Relaxed surfaces of Al2SiBeN4 (I-4)

Miller indices refer to the conventional cell with roughly a = 4.2 Å, c = 8.4 Å. A slab's termination, or an adsorbate's site, needn't be the most stable one. Unless it was free, the lattice is the bulk crystal's, which may come from another functional.

A (102) slab (14 Al, 7 Be, 28 N and 7 Si atoms), relaxed in r2SCAN with the first 24 atoms held:
56
Lattice="4.2249 0 0 0 11.9055 0 0 0 22.9764" pbc="T T F"
N 3.148 10.45 9.936
N 3.259 1.49 10.004
Si 0 2.954 10.009
Al 0 5.93 10.009
N 3.078 7.413 10.033
Al 0 8.907 10.009
Be 0 11.883 10.009
N 3.189 4.369 10.064
N 1.036 2.998 11.424
Al 2.112 1.455 11.498
Be 2.112 4.431 11.498
N 1.147 5.943 11.492
Si 2.112 7.408 11.498
Al 2.112 10.384 11.498
N 0.966 11.867 11.521
N 1.077 8.822 11.552
N 3.148 7.451 12.913
N 3.189 1.37 13.04
Al 0 2.932 12.986
N 3.078 4.415 13.01
Al 0 5.908 12.986
Be 0 8.885 12.986
N 3.259 10.397 12.98
Si 0 11.861 12.986
N 3.25 1.611 7.005
N 3.206 7.353 7.036
N 3.317 4.465 7.054
N 3.138 10.414 7.067
Al 4.063 0.072 7.187
Al 4.072 8.888 7.178
Be 4.026 2.985 7.267
Si 4.017 5.932 7.272
Al 2.13 1.508 8.44
N 1.068 6.019 8.43
Al 2.107 4.434 8.464
Be 2.094 7.434 8.473
N 1.163 8.937 8.478
Si 2.129 10.415 8.485
N 1.114 11.82 8.532
N 0.974 2.975 8.554
N 1.048 11.904 14.425
N 1.147 2.946 14.512
Si 2.117 4.411 14.527
N 1.069 5.825 14.527
Al 2.117 7.338 14.531
N 1.042 8.871 14.508
Al 2.118 10.391 14.496
Be 2.12 1.464 14.563
Be 4.042 5.876 15.697
Si 4.045 8.822 15.692
Al 4.066 0.004 15.839
Al 4.025 2.943 15.826
N 3.177 4.518 15.856
N 3.344 7.361 15.924
N 3.091 1.444 16.021
N 3.284 10.273 15.991

A (100) slab (10 Al, 5 Be, 20 N and 5 Si atoms), relaxed in r2SCAN:
40
Lattice="4.2249 0 0 0 8.3869 0 0 0 24.6634" pbc="T T F"
N 2.548 0.499 7.195
N 1.574 7.803 7.278
Al 4.166 8.359 8.039
Al 2.025 2.032 8.104
Si 0.301 3.94 8.112
Be 1.986 6.597 8.291
N 3.256 3.16 9.042
N 1.064 5.288 8.992
N 0.982 1.063 9.327
N 3.122 7.326 9.271
Si 2.097 0.022 10.228
Al 2.145 4.204 10.17
Al 0.024 6.28 10.242
Be 0.002 2.067 10.253
N 3.132 1.062 11.203
N 0.967 3.19 11.272
N 1.155 7.347 11.275
N 3.196 5.212 11.354
Al 0 0.009 12.332
Al 2.112 2.133 12.332
Si 0 4.196 12.332
Be 2.112 6.298 12.332
N 1.029 5.212 13.309
N 3.258 3.19 13.391
N 3.07 7.347 13.389
N 1.093 1.062 13.46
Si 2.128 0.022 14.435
Be 4.223 2.067 14.411
Al 4.201 6.28 14.421
Al 2.08 4.204 14.493
N 3.243 1.063 15.337
N 1.102 7.326 15.392
N 0.969 3.16 15.622
N 3.161 5.288 15.671
Be 2.238 6.597 16.372
Al 2.2 2.032 16.559
Si 3.924 3.94 16.551
Al 0.059 8.359 16.625
N 2.651 7.803 17.385
N 1.677 0.499 17.468

A (110) slab (8 Al, 4 Be, 16 N and 4 Si atoms), relaxed in r2SCAN with the first 16 atoms held:
32
Lattice="5.1488 0 0 -1.6819 4.8663 0 0 0 24.5042" pbc="T T F"
N 0.069 1.881 9.947
Al 0 0 9.997
Si 1.733 2.433 9.997
N 1.711 4.186 10.046
N 2.548 1.792 11.412
Be 2.574 0 11.491
Al -0.841 2.433 11.491
N -0.81 4.306 11.569
N 1.803 4.314 12.935
Si 0 0 12.984
N -0.022 1.753 13.034
Al 1.733 2.433 12.984
N -0.867 4.225 14.399
Al 2.574 0 14.478
Be -0.841 2.433 14.478
N 2.605 1.873 14.557
N 0.002 1.751 6.98
N 1.814 4.285 6.952
Si 4.997 0.116 7.185
Al 1.6 2.516 7.153
N -0.855 4.208 8.377
Al 2.568 0.006 8.502
Be 4.298 2.435 8.488
N 2.62 1.868 8.551
N 0.086 1.864 15.917
Si 1.743 2.425 16.037
N 1.729 4.179 16.014
Al 0.003 0.001 16.054
Be 2.398 0.106 17.218
N 2.592 1.729 17.339
Al 4.194 2.526 17.316
N -0.697 4.266 17.464

A (112) slab (10 Al, 5 Be, 20 N and 5 Si atoms), relaxed in r2SCAN with the first 16 atoms held:
40
Lattice="5.1488 0 0 0 5.975 0 0 0 26.0468" pbc="T T F"
N 1.704 2.938 11.787
N 4.283 4.56 11.826
N 1.613 0.049 11.915
N 4.226 1.415 11.907
Si 5.097 0 12.467
Be 2.523 1.494 12.467
Al 5.097 2.987 12.467
Al 2.523 4.481 12.467
N 5.119 5.926 14.22
N 2.549 1.572 14.26
N 5.028 3.037 14.348
N 2.492 4.403 14.34
Al 3.364 0 14.9
Al 0.789 1.494 14.9
Si 3.364 2.987 14.9
Be 0.789 4.481 14.9
N 2.719 4.526 6.993
N 5.118 0.164 7.111
N 2.525 1.357 7.124
Al 1.029 4.804 7.548
Si 3.49 0.017 7.551
Be 1.024 1.224 7.716
Al 3.106 2.929 7.652
N 0.864 1.583 9.406
N 0.812 4.384 9.397
N 3.45 5.9 9.381
N 3.353 3.026 9.499
Al 4.245 1.468 10.028
Si 1.681 2.991 10.039
Be 4.244 4.491 10.003
Al 1.71 5.967 10.043
N 3.421 2.897 16.627
N 3.334 0.165 16.703
N 0.647 4.562 16.663
Be 4.254 1.493 17.013
N 0.812 1.412 17.057
Al 1.702 3.151 17.44
Al 4.014 4.533 17.385
Si 1.726 5.777 17.396
N 2.443 4.576 18.485
